Relaxed structures from a DFT study of the aqueous cleavage of the Si-O bond of Si(OH)3-OH by HF2⁻; 1 further explicit water

They can include metastable forms and fragments. Learned potentials proposed many of the starting structures.

The reactants' complex (2 F, 7 H, 5 O and 1 Si atoms, charge -1, singlet), relaxed in B3LYP-D4 in a continuum of water:
15
pbc="F F F"
O -1.075 0.735 0.921
Si 0.438 1.241 0.537
O 1.569 0.413 1.384
O 0.646 2.788 1.023
O 0.679 1.156 -1.078
F -1.148 -1.854 0.266
F 0.89 -2.228 1.28
O -0.491 -1.023 -2.188
H -1.271 -0.21 0.713
H 1.454 -0.562 1.419
H 0.215 3.491 0.515
H 0.259 0.396 -1.562
H -0.058 -2.102 0.814
H -0.819 -1.427 -1.348
H -1.289 -0.813 -2.696

The products' complex (2 F, 7 H, 5 O and 1 Si atoms, charge -1, singlet), relaxed in B3LYP-D4 in a continuum of water:
15
pbc="F F F"
O 0.219 -0.88 -1.548
Si 1.494 -0.274 -0.746
O 1.454 1.35 -0.635
O 1.744 -1.004 0.688
O -0.62 -1.182 1.966
F 2.805 -0.61 -1.615
F -1.836 -0.331 -0.166
O -1.056 2.144 -0.087
H -0.666 -0.723 -1.086
H 0.558 1.751 -0.451
H 0.929 -1.13 1.25
H -0.896 -2.091 2.156
H -1.185 -0.889 1.195
H -1.466 1.232 -0.117
H -1.477 2.638 -0.807

An intermediate (2 F, 7 H, 5 O and 1 Si atoms, charge -1, singlet), relaxed in B3LYP-D4 in a continuum of water:
15
pbc="F F F"
O 2.491 -0.063 -0.272
Si 0.919 -0.434 0.181
O 0.115 0.647 1.198
O 0.116 -1.786 -0.394
O 0.316 0.434 -1.258
F 1.495 -1.329 1.562
F -1.939 0.389 -1.985
O -2.602 1.069 0.658
H 3.154 -0.382 0.357
H 0.253 0.458 2.138
H 0.191 -2.55 0.195
H 0.654 1.336 -1.35
H -0.923 0.402 -1.661
H -2.581 0.853 -0.294
H -1.662 0.955 0.924
